Relaxed structures: R-3m RbErO2(0001) on I-42d CuInSe2(103)

12 cells of RbErO2(0001) on 2 of CuInSe2(103), with [1-100] along [010]; the film is strained by +1.6% and −2.5% in the plane and +0.2% along its normal. The learned potential PET-MAD placed the film on the substrate, for up to three pairs of terminations. DFT then relaxed up to 6 Å on each side of the interface, with the rest of the substrate held and the rest of the film rigid, and the same atoms of each slab alone.

The interface (28 Cu, 36 Er, 28 In, 72 O, 36 Rb and 56 Se atoms), relaxed in r2SCAN+rVV10:
256
Lattice="5.7861 0 0 0 20.8847 0 0 0 57.6" pbc="T T F"
Se 1.65 6.345 7.163
Se 4.543 16.787 7.163
Se 1.608 2.144 7.986
Se 4.501 12.586 7.986
In 0.486 4.49 8.222
In 3.379 14.932 8.222
Se 4.296 8.426 8.89
Se 1.403 18.868 8.89
In 0.384 0.287 9.216
In 3.277 10.73 9.216
Cu 2.697 6.506 9.262
Cu 5.59 16.948 9.262
Se 4.181 4.542 9.78
Se 1.288 14.984 9.78
Cu 2.765 2.543 10.061
Cu 5.658 12.985 10.061
Se 4.184 0.664 10.771
Se 1.291 11.106 10.771
In 5.771 8.8 10.98
In 2.878 19.242 10.98
Se 1.637 6.852 11.426
Se 4.53 17.294 11.426
In 5.75 4.88 11.832
In 2.857 15.322 11.832
Se 1.446 2.746 12.106
Se 4.339 13.188 12.106
Cu 5.784 0.86 12.582
Cu 2.89 11.302 12.582
Se 4.165 9.291 13.025
Se 1.272 19.734 13.025
Cu 2.893 7.282 13.428
Cu 0 17.724 13.428
Se 4.34 5.418 13.927
Se 1.446 15.86 13.927
In 2.893 3.263 14.232
In 0 13.705 14.232
Se 4.514 1.254 14.634
Se 1.621 11.696 14.634
In 0 9.687 15.036
In 2.893 20.129 15.036
Se 1.446 7.532 15.341
Se 4.34 17.974 15.341
Cu 0 5.668 15.841
Cu 2.893 16.11 15.841
Se 1.272 3.658 16.243
Se 4.165 14.1 16.243
Cu 0 1.649 16.645
Cu 2.893 12.091 16.645
Se 4.34 10.227 17.144
Se 1.446 20.669 17.144
In 2.893 8.072 17.449
In 0 18.514 17.449
Se 4.514 6.063 17.852
Se 1.621 16.505 17.852
In 2.893 4.053 18.254
In 0 14.495 18.254
Se 4.34 1.898 18.559
Se 1.446 12.341 18.559
Cu 2.893 0.034 19.058
Cu 0 10.477 19.058
Se 1.272 8.467 19.46
Se 4.165 18.909 19.46
Cu 0 6.458 19.862
Cu 2.893 16.9 19.862
Se 1.446 4.593 20.362
Se 4.34 15.036 20.362
In 0 2.439 20.667
In 2.893 12.881 20.667
Se 1.621 0.429 21.069
Se 4.514 10.872 21.069
In 2.893 8.862 21.471
In 0 19.305 21.471
Se 4.34 6.707 21.776
Se 1.446 17.15 21.776
Cu 2.893 4.843 22.275
Cu 0 15.286 22.275
Se 4.165 2.834 22.678
Se 1.272 13.276 22.678
Cu 2.893 0.824 23.08
Cu 0 11.267 23.08
Se 1.446 9.402 23.579
Se 4.34 19.845 23.579
In 0 7.248 23.884
In 2.893 17.69 23.884
Se 1.633 5.224 24.266
Se 4.559 15.731 24.339
In 0.011 3.251 24.653
In 2.913 13.686 24.687
Se 1.431 1.046 24.967
Se 4.387 11.573 25.006
Cu 2.948 9.695 25.515
Cu 5.71 20.086 25.603
Se 4.085 7.601 25.785
Se 1.362 18.113 25.984
Cu 2.304 6.078 26.365
Cu 5.604 16.184 26.503
Se 4.341 3.857 26.74
Se 1.494 14.339 26.782
In 2.871 1.627 27.054
In 0.086 12.137 27.144
In 3.639 18.212 27.284
Se 1.536 10.024 27.431
Se 4.623 20.622 27.713
Cu 5.58 2.129 27.773
Cu 0.757 4.34 28.097
In 5.115 8.381 28.157
Cu 3.426 14.344 28.161
Se 1.321 6.54 28.405
Cu 3.559 10.527 28.46
Se 4.574 16.335 28.689
Se 1.623 2.301 29.194
Se 4.445 12.529 29.262
Rb 4.679 2.481 31.27
Rb 1.582 8.923 31.296
Rb 1.525 12.472 31.316
Rb 1.511 16.032 31.289
Rb 1.475 19.817 31.289
Rb 1.563 5.281 31.421
O 0.477 17.739 33.248
O 0.422 0.343 33.336
O 0.498 7.248 33.298
O 0.505 10.747 33.28
O 0.498 14.244 33.27
O 3.258 19.487 33.345
O 3.33 2.066 33.436
O 0.416 3.769 33.363
O 3.292 5.498 33.402
O 3.279 9.004 33.386
O 3.274 12.496 33.394
O 3.266 15.981 33.366
Er 5.275 9.011 34.328
Er 5.271 12.497 34.326
Er 5.26 15.984 34.317
Er 5.247 19.457 34.337
Er 2.374 0.329 34.431
Er 5.263 5.534 34.387
Er 2.372 17.735 34.422
Er 5.283 2.039 34.498
Er 2.377 3.772 34.474
Er 2.39 7.264 34.464
Er 2.391 10.75 34.459
Er 2.385 14.244 34.452
O 4.36 10.756 35.54
O 4.355 14.245 35.534
O 4.334 17.717 35.527
O 4.314 0.288 35.592
O 1.415 2.045 35.641
O 4.321 3.801 35.619
O 1.401 5.53 35.611
O 4.348 7.283 35.56
O 1.4 9.008 35.593
O 1.395 12.499 35.592
O 1.388 15.993 35.576
O 1.386 19.46 35.575
Rb 0.485 0.314 37.657
Rb 3.378 2.054 37.657
Rb 0.485 3.794 37.657
Rb 3.378 5.535 37.657
Rb 0.485 7.275 37.657
Rb 3.378 9.015 37.657
Rb 0.485 10.756 37.657
Rb 3.378 12.496 37.657
Rb 0.485 14.237 37.657
Rb 3.378 15.977 37.657
Rb 0.485 17.717 37.657
Rb 3.378 19.458 37.657
O 2.4 0.314 39.763
O 5.293 2.054 39.763
O 2.4 3.794 39.763
O 5.293 5.535 39.763
O 2.4 7.275 39.763
O 5.293 9.015 39.763
O 2.4 10.756 39.763
O 5.293 12.496 39.763
O 2.4 14.237 39.763
O 5.293 15.977 39.763
O 2.4 17.717 39.763
O 5.293 19.458 39.763
Er 4.342 0.313 40.898
Er 1.449 2.054 40.898
Er 4.342 3.794 40.898
Er 1.449 5.535 40.898
Er 4.342 7.275 40.898
Er 1.449 9.015 40.898
Er 4.342 10.756 40.898
Er 1.449 12.496 40.898
Er 4.342 14.237 40.898
Er 1.449 15.977 40.898
Er 4.342 17.717 40.898
Er 1.449 19.458 40.898
O 0.498 0.313 42.034
O 3.391 2.054 42.034
O 0.498 3.794 42.034
O 3.391 5.535 42.034
O 0.498 7.275 42.034
O 3.391 9.015 42.034
O 0.498 10.756 42.034
O 3.391 12.496 42.034
O 0.498 14.237 42.034
O 3.391 15.977 42.034
O 0.498 17.717 42.034
O 3.391 19.458 42.034
Rb 2.414 0.314 44.139
Rb 5.307 2.054 44.139
Rb 2.414 3.794 44.139
Rb 5.307 5.535 44.139
Rb 2.414 7.275 44.139
Rb 5.307 9.015 44.139
Rb 2.414 10.756 44.139
Rb 5.307 12.496 44.139
Rb 2.414 14.237 44.139
Rb 5.307 15.977 44.139
Rb 2.414 17.717 44.139
Rb 5.307 19.458 44.139
O 4.342 0.311 46.243
O 1.517 2.051 46.192
O 4.342 3.791 46.243
O 1.517 5.532 46.192
O 4.342 7.272 46.243
O 1.517 9.013 46.192
O 4.342 10.753 46.243
O 1.517 12.493 46.192
O 4.342 14.234 46.243
O 1.517 15.974 46.192
O 4.342 17.715 46.243
O 1.517 19.455 46.192
Er 0.521 0.31 47.34
Er 0.521 3.791 47.34
Er 0.521 7.272 47.34
Er 0.521 10.753 47.34
Er 0.521 14.233 47.34
Er 0.521 17.714 47.34
Er 3.432 2.051 47.473
Er 3.432 5.532 47.473
Er 3.432 9.012 47.473
Er 3.432 12.493 47.473
Er 3.432 15.974 47.473
Er 3.432 19.455 47.473
O 5.421 2.052 48.487
O 5.421 5.532 48.487
O 5.421 9.013 48.487
O 5.421 12.494 48.487
O 5.421 15.975 48.487
O 5.421 19.456 48.487
O 2.414 0.311 48.591
O 2.414 3.792 48.591
O 2.414 7.273 48.591
O 2.414 10.753 48.591
O 2.414 14.234 48.591
O 2.414 17.715 48.591
Rb 1.41 2.052 50.444
Rb 1.41 5.533 50.444
Rb 1.41 9.014 50.444
Rb 1.41 12.494 50.444
Rb 1.41 15.975 50.444
Rb 1.41 19.456 50.444

The strained slab of R-3m RbErO2(0001) alone (36 Er, 72 O and 36 Rb atoms), relaxed in r2SCAN+rVV10:
144
Lattice="5.7861 0 0 0 20.8847 0 0 0 33.6" pbc="T T F"
Rb 5.083 2.065 7.344
Rb 1.493 5.401 7.373
Rb 1.491 8.99 7.373
Rb 1.504 12.511 7.377
Rb 1.495 16.027 7.373
Rb 1.489 19.617 7.372
O 0.495 7.264 9.144
O 0.497 10.765 9.149
O 0.498 14.257 9.149
O 0.495 17.757 9.144
O 0.43 0.359 9.186
O 0.43 3.778 9.187
O 3.278 5.528 9.234
O 3.278 19.494 9.233
O 3.367 2.069 9.264
O 3.27 9.024 9.259
O 3.27 12.511 9.266
O 3.27 15.998 9.26
Er 2.388 0.349 10.33
Er 2.388 3.788 10.331
Er 5.252 5.548 10.279
Er 5.251 9.026 10.262
Er 5.253 12.511 10.266
Er 5.251 15.996 10.262
Er 5.252 19.474 10.279
Er 2.381 7.278 10.382
Er 2.384 10.766 10.392
Er 2.384 14.256 10.393
Er 2.382 17.744 10.382
Er 5.278 2.069 10.456
O 4.347 7.286 11.437
O 4.355 10.765 11.438
O 4.355 14.257 11.438
O 4.348 17.737 11.437
O 4.324 0.318 11.485
O 1.436 2.069 11.509
O 4.324 3.819 11.485
O 1.397 5.528 11.469
O 1.389 9.016 11.484
O 1.389 12.511 11.491
O 1.389 16.006 11.484
O 1.396 19.494 11.469
Rb 0.493 0.331 13.581
Rb 3.386 2.071 13.581
Rb 0.493 3.812 13.581
Rb 3.386 5.552 13.581
Rb 0.493 7.293 13.581
Rb 3.386 9.033 13.581
Rb 0.493 10.773 13.581
Rb 3.386 12.514 13.581
Rb 0.493 14.254 13.581
Rb 3.386 15.995 13.581
Rb 0.493 17.735 13.581
Rb 3.386 19.475 13.581
O 2.409 0.331 15.686
O 5.302 2.071 15.686
O 2.409 3.812 15.686
O 5.302 5.552 15.686
O 2.409 7.293 15.686
O 5.302 9.033 15.686
O 2.409 10.774 15.686
O 5.302 12.514 15.686
O 2.409 14.254 15.686
O 5.302 15.995 15.686
O 2.409 17.735 15.686
O 5.302 19.475 15.686
Er 4.35 0.331 16.822
Er 1.457 2.071 16.822
Er 4.35 3.812 16.822
Er 1.457 5.552 16.822
Er 4.35 7.293 16.822
Er 1.457 9.033 16.822
Er 4.35 10.773 16.822
Er 1.457 12.514 16.822
Er 4.35 14.254 16.822
Er 1.457 15.995 16.822
Er 4.35 17.735 16.822
Er 1.457 19.475 16.822
O 0.506 0.331 17.958
O 3.399 2.071 17.958
O 0.506 3.812 17.958
O 3.399 5.552 17.958
O 0.506 7.293 17.958
O 3.399 9.033 17.958
O 0.506 10.773 17.958
O 3.399 12.514 17.958
O 0.506 14.254 17.958
O 3.399 15.995 17.958
O 0.506 17.735 17.958
O 3.399 19.475 17.958
Rb 2.422 0.331 20.062
Rb 5.315 2.071 20.062
Rb 2.422 3.812 20.062
Rb 5.315 5.552 20.062
Rb 2.422 7.293 20.062
Rb 5.315 9.033 20.062
Rb 2.422 10.773 20.062
Rb 5.315 12.514 20.062
Rb 2.422 14.254 20.062
Rb 5.315 15.995 20.062
Rb 2.422 17.735 20.062
Rb 5.315 19.475 20.062
O 1.526 2.069 22.115
O 1.526 5.55 22.115
O 1.526 9.03 22.115
O 1.526 12.511 22.115
O 1.526 15.992 22.115
O 1.526 19.473 22.115
O 4.35 0.328 22.166
O 4.35 3.809 22.166
O 4.35 7.29 22.166
O 4.35 10.771 22.166
O 4.35 14.251 22.166
O 4.35 17.732 22.166
Er 0.53 0.328 23.263
Er 0.53 3.809 23.263
Er 0.53 7.289 23.263
Er 0.53 10.77 23.263
Er 0.53 14.251 23.263
Er 0.53 17.732 23.263
Er 3.441 2.068 23.396
Er 3.441 5.549 23.396
Er 3.441 9.03 23.396
Er 3.441 12.511 23.396
Er 3.441 15.992 23.396
Er 3.441 19.472 23.396
O 5.43 2.069 24.41
O 5.43 5.55 24.41
O 5.43 9.031 24.41
O 5.43 12.511 24.41
O 5.43 15.992 24.41
O 5.43 19.473 24.41
O 2.423 0.329 24.515
O 2.423 3.809 24.515
O 2.423 7.29 24.515
O 2.423 10.771 24.515
O 2.423 14.252 24.515
O 2.423 17.732 24.515
Rb 1.419 2.07 26.367
Rb 1.419 5.55 26.367
Rb 1.419 9.031 26.367
Rb 1.419 12.512 26.367
Rb 1.419 15.993 26.367
Rb 1.419 19.474 26.367

The interface (28 Cu, 36 Er, 28 In, 72 O, 36 Rb and 56 Se atoms), relaxed in r2SCAN+rVV10:
256
Lattice="5.7861 0 0 0 20.8847 0 0 0 57.6" pbc="T T F"
Se 4.511 4.413 7.029
Se 1.618 14.855 7.029
Se 4.524 0.731 7.824
Se 1.631 11.174 7.824
Cu 2.993 5.796 7.893
Cu 0.1 16.239 7.893
Cu 3.322 2.751 8.239
Cu 0.429 13.194 8.239
In 0.45 9.316 8.968
In 3.343 19.758 8.968
Se 1.503 6.925 9.145
Se 4.396 17.367 9.145
In 5.68 4.821 9.266
In 2.787 15.263 9.266
Se 1.427 2.701 9.671
Se 4.32 13.143 9.671
Cu 5.545 0.83 9.977
Cu 2.652 11.273 9.977
Se 4.167 9.345 10.537
Se 1.274 19.787 10.537
Cu 2.996 7.281 11.028
Cu 0.103 17.723 11.028
Se 4.365 5.368 11.48
Se 1.472 15.81 11.48
In 2.863 3.25 11.765
In 5.756 13.693 11.765
Se 4.518 1.246 12.151
Se 1.625 11.688 12.151
In 0 9.687 12.587
In 2.893 20.129 12.587
Se 1.446 7.532 12.892
Se 4.34 17.974 12.892
Cu 0 5.668 13.391
Cu 2.893 16.11 13.391
Se 1.272 3.658 13.793
Se 4.165 14.1 13.793
Cu 0 1.649 14.195
Cu 2.893 12.091 14.195
Se 4.34 10.227 14.695
Se 1.446 20.669 14.695
In 2.893 8.072 15
In 0 18.514 15
Se 4.514 6.063 15.402
Se 1.621 16.505 15.402
In 2.893 4.053 15.804
In 0 14.495 15.804
Se 4.34 1.898 16.109
Se 1.446 12.341 16.109
Cu 2.893 0.034 16.608
Cu 0 10.477 16.608
Se 1.272 8.467 17.011
Se 4.165 18.909 17.011
Cu 0 6.458 17.413
Cu 2.893 16.9 17.413
Se 1.446 4.593 17.912
Se 4.34 15.036 17.912
In 0 2.439 18.217
In 2.893 12.881 18.217
Se 1.621 0.429 18.619
Se 4.514 10.872 18.619
In 2.893 8.862 19.022
In 0 19.305 19.022
Se 4.34 6.707 19.327
Se 1.446 17.15 19.327
Cu 2.893 4.843 19.826
Cu 0 15.286 19.826
Se 4.165 2.834 20.228
Se 1.272 13.276 20.228
Cu 2.893 0.824 20.63
Cu 0 11.267 20.63
Se 1.446 9.402 21.13
Se 4.34 19.845 21.13
In 0 7.248 21.435
In 2.893 17.69 21.435
Se 1.621 5.238 21.837
Se 4.514 15.681 21.837
In 0 3.229 22.239
In 2.893 13.671 22.239
Se 1.446 1.074 22.544
Se 4.34 11.517 22.544
Cu 2.893 9.652 23.043
Cu 0 20.095 23.043
Se 4.165 7.643 23.445
Se 1.272 18.085 23.445
Cu 2.89 5.631 23.905
Cu 0.009 16.074 23.868
Se 4.317 3.711 24.358
Se 1.49 14.216 24.383
In 2.898 1.504 24.595
In 5.763 12.11 24.632
Se 1.687 10.137 25.075
Se 4.511 20.424 25.069
In 0.007 8.223 25.455
In 2.819 18.379 25.576
Se 1.226 5.848 25.653
Se 4.374 16.307 25.767
Cu 5.736 3.876 26.34
Cu 2.919 14.48 26.368
Se 1.329 1.908 26.658
Se 4.263 12.431 26.749
In 3.304 6.184 27.059
Cu 5.601 20.798 27.205
Cu 2.81 10.467 27.26
Se 4.294 8.482 27.58
Se 1.43 19 27.627
In 3.595 1.876 27.911
In 0.711 12.697 28.156
In 5.523 16.937 28.203
Se 4.488 4.332 28.377
Se 1.761 14.974 28.415
Se 1.481 10.612 29.234
Se 4.593 0.167 29.367
Rb 4.081 9.854 31.391
Rb 3.565 13.34 31.404
Rb 3.659 16.985 31.444
Rb 1.565 20.287 31.354
Rb 3.808 2.737 31.546
Rb 3.79 6.327 31.489
O 2.783 4.611 33.416
O 2.805 8.09 33.391
O 2.79 11.585 33.401
O 2.752 15.075 33.394
O 2.706 18.565 33.448
O 2.719 1.123 33.464
O 5.573 2.871 33.514
O 5.566 6.356 33.5
O 5.579 9.836 33.533
O 5.551 13.316 33.472
O 5.552 16.819 33.467
O 5.649 20.286 33.518
Er 1.79 9.839 34.433
Er 4.678 1.112 34.546
Er 1.764 2.878 34.498
Er 1.771 6.359 34.468
Er 1.755 13.322 34.463
Er 4.662 15.07 34.538
Er 1.746 16.802 34.481
Er 4.67 18.562 34.522
Er 4.678 4.612 34.593
Er 4.683 8.097 34.595
Er 4.676 11.589 34.575
Er 1.785 20.283 34.614
O 0.827 1.149 35.721
O 3.691 2.871 35.718
O 0.852 4.629 35.681
O 3.688 6.356 35.721
O 0.868 8.095 35.665
O 3.687 9.841 35.716
O 0.858 11.589 35.661
O 3.68 13.332 35.7
O 0.83 15.055 35.658
O 3.681 16.806 35.69
O 0.817 18.524 35.708
O 3.718 20.278 35.736
Rb 2.776 1.138 37.776
Rb 5.669 2.878 37.776
Rb 2.776 4.619 37.776
Rb 5.669 6.359 37.776
Rb 2.776 8.1 37.776
Rb 5.669 9.84 37.776
Rb 2.776 11.58 37.776
Rb 5.669 13.321 37.776
Rb 2.776 15.061 37.776
Rb 5.669 16.802 37.776
Rb 2.776 18.542 37.776
Rb 5.669 20.282 37.776
O 4.692 1.138 39.882
O 1.799 2.878 39.882
O 4.692 4.619 39.882
O 1.799 6.359 39.882
O 4.692 8.1 39.882
O 1.799 9.84 39.882
O 4.692 11.58 39.882
O 1.799 13.321 39.882
O 4.692 15.061 39.882
O 1.799 16.802 39.882
O 4.692 18.542 39.882
O 1.799 20.282 39.882
Er 0.847 1.138 41.017
Er 3.74 2.878 41.017
Er 0.847 4.619 41.017
Er 3.74 6.359 41.017
Er 0.847 8.1 41.017
Er 3.74 9.84 41.017
Er 0.847 11.58 41.017
Er 3.74 13.321 41.017
Er 0.847 15.061 41.017
Er 3.74 16.801 41.017
Er 0.847 18.542 41.017
Er 3.74 20.282 41.017
O 2.789 1.138 42.153
O 5.682 2.878 42.153
O 2.789 4.619 42.153
O 5.682 6.359 42.153
O 2.789 8.1 42.153
O 5.682 9.84 42.153
O 2.789 11.58 42.153
O 5.682 13.321 42.153
O 2.789 15.061 42.153
O 5.682 16.801 42.153
O 2.789 18.542 42.153
O 5.682 20.282 42.153
Rb 4.705 1.138 44.258
Rb 1.812 2.878 44.258
Rb 4.705 4.619 44.258
Rb 1.812 6.359 44.258
Rb 4.705 8.1 44.258
Rb 1.812 9.84 44.258
Rb 4.705 11.58 44.258
Rb 1.812 13.321 44.258
Rb 4.705 15.061 44.258
Rb 1.812 16.802 44.258
Rb 4.705 18.542 44.258
Rb 1.812 20.282 44.258
O 3.809 2.876 46.31
O 3.809 6.356 46.31
O 3.809 9.837 46.31
O 3.809 13.318 46.31
O 3.809 16.799 46.31
O 3.809 20.279 46.31
O 0.847 1.135 46.361
O 0.847 4.616 46.361
O 0.847 8.097 46.361
O 0.847 11.578 46.361
O 0.847 15.058 46.361
O 0.847 18.539 46.361
Er 2.813 1.135 47.459
Er 2.813 4.615 47.459
Er 2.813 8.096 47.459
Er 2.813 11.577 47.459
Er 2.813 15.058 47.459
Er 2.813 18.539 47.459
Er 5.724 2.875 47.592
Er 5.724 6.356 47.592
Er 5.724 9.837 47.592
Er 5.724 13.318 47.592
Er 5.724 16.799 47.592
Er 5.724 20.279 47.592
O 1.927 2.876 48.606
O 1.927 6.357 48.606
O 1.927 9.838 48.606
O 1.927 13.318 48.606
O 1.927 16.799 48.606
O 1.927 20.28 48.606
O 4.706 1.136 48.71
O 4.706 4.616 48.71
O 4.706 8.097 48.71
O 4.706 11.578 48.71
O 4.706 15.059 48.71
O 4.706 18.539 48.71
Rb 3.702 2.877 50.562
Rb 3.702 6.357 50.562
Rb 3.702 9.838 50.562
Rb 3.702 13.319 50.562
Rb 3.702 16.8 50.562
Rb 3.702 20.28 50.562
